Relaxed crystal structures

GdPt2Si (Pnma), relaxed in r2SCAN:
{"group": "Pnma", "cell": {"a": 7.386, "b": 6.911, "c": 5.56}, "sites": [["Gd", "4c", 0.0271, 0.25, 0.1381], ["Pt", "8d", 0.1786, 0.0512, 0.5911], ["Si", "4c", 0.377, 0.25, 0.8612]]}

Ir3Si (P4/mbm), relaxed in r2SCAN:
{"group": "P4/mbm", "cell": {"a": 5.221, "c": 4.016}, "sites": [["Ir", "2a", 0, 0, 0], ["Ir", "4h", 0.1849, 0.6849, 0.5], ["Si", "2d", 0, 0.5, 0]]}

Ir2NiSi (Pnma), relaxed in r2SCAN:
{"group": "Pnma", "cell": {"a": 5.276, "b": 7.589, "c": 5.192}, "sites": [["Ni", "4c", -0.004, 0.25, 0.9821], ["Ir", "8d", 0.1837, 0.0106, 0.3131], ["Si", "4c", 0.9404, 0.25, 0.4681]]}

Ir2NiSi (Pnma), relaxed in PBE:
{"group": "Pnma", "cell": {"a": 5.285, "b": 7.683, "c": 5.224}, "sites": [["Ni", "4c", -0.0029, 0.25, 0.9815], ["Ir", "8d", 0.1846, 0.0109, 0.3134], ["Si", "4c", 0.9492, 0.25, 0.4791]]}

Rh3Si (Pnma), relaxed in r2SCAN:
{"group": "Pnma", "cell": {"a": 5.225, "b": 7.913, "c": 5.162}, "sites": [["Rh", "4c", -0.0008, 0.25, 0.9717], ["Rh", "8d", 0.1845, 0.0136, 0.314], ["Si", "4c", 0.9596, 0.25, 0.4886]]}

Os2SiB (Pnma), relaxed in r2SCAN:
{"group": "Pnma", "cell": {"a": 5.626, "b": 5.819, "c": 5.674}, "sites": [["Si", "4c", -0.0065, 0.25, 0.9862], ["Os", "8d", 0.1758, 0.003, 0.316], ["B", "4c", 0.8974, 0.25, 0.4005]]}

Ir2BeSi (P4/mmm), relaxed in r2SCAN:
{"group": "P4/mmm", "cell": {"a": 4.04, "c": 2.912}, "sites": [["Ir", "2e", 0, 0.5, 0.5], ["Be", "1a", 0, 0, 0], ["Si", "1c", 0.5, 0.5, 0]]}

Ni2BeSi (Imma), relaxed in r2SCAN:
{"group": "Imma", "cell": {"a": 5.103, "b": 5.898, "c": 5.233}, "sites": [["Ni", "8g", 0.25, 0.025, 0.25], ["Be", "4e", 0, 0.25, 0.519], ["Si", "4e", 0, 0.25, 0.9748]]}

Ir2TaSi (Pnma), relaxed in r2SCAN:
{"group": "Pnma", "cell": {"a": 6.767, "b": 6.862, "c": 5.088}, "sites": [["Ta", "4c", 0.0305, 0.25, 0.1241], ["Ir", "8d", 0.1921, 0.0462, 0.5891], ["Si", "4c", 0.3949, 0.25, 0.8696]]}

Os2WSi (Pnma), relaxed in PBE:
{"group": "Pnma", "cell": {"a": 6.782, "b": 6.921, "c": 4.964}, "sites": [["W", "4c", 0.0254, 0.25, 0.1143], ["Os", "8d", 0.1916, 0.0436, 0.5948], ["Si", "4c", 0.3965, 0.25, 0.8765]]}

Ni2IrSi (Imma), relaxed in r2SCAN:
{"group": "Imma", "cell": {"a": 4.889, "b": 7.651, "c": 4.986}, "sites": [["Ni", "8g", 0.25, 0.0208, 0.25], ["Ir", "4e", 0, 0.25, 0.5606], ["Si", "4e", 0, 0.25, 0.0443]]}

Ir2CoSi (Pnma), relaxed in r2SCAN:
{"group": "Pnma", "cell": {"a": 5.262, "b": 7.7, "c": 5.169}, "sites": [["Co", "4c", -0.0063, 0.25, 0.9743], ["Ir", "8d", 0.1836, 0.0116, 0.3127], ["Si", "4c", 0.9373, 0.25, 0.4663]]}

Ir2SiB (Pnma), relaxed in r2SCAN:
{"group": "Pnma", "cell": {"a": 5.3, "b": 5.465, "c": 6.881}, "sites": [["Si", "4c", -0.0604, 0.25, 0.9233], ["Ir", "8d", 0.1874, 0.0028, 0.3521], ["B", "4c", 0.866, 0.25, 0.3796]]}

Ir2RuSi (Pnma), relaxed in r2SCAN:
{"group": "Pnma", "cell": {"a": 5.162, "b": 8.182, "c": 5.146}, "sites": [["Ru", "4c", -0.006, 0.25, 0.9501], ["Ir", "8d", 0.1869, 0.0175, 0.3121], ["Si", "4c", 0.9531, 0.25, 0.4719]]}
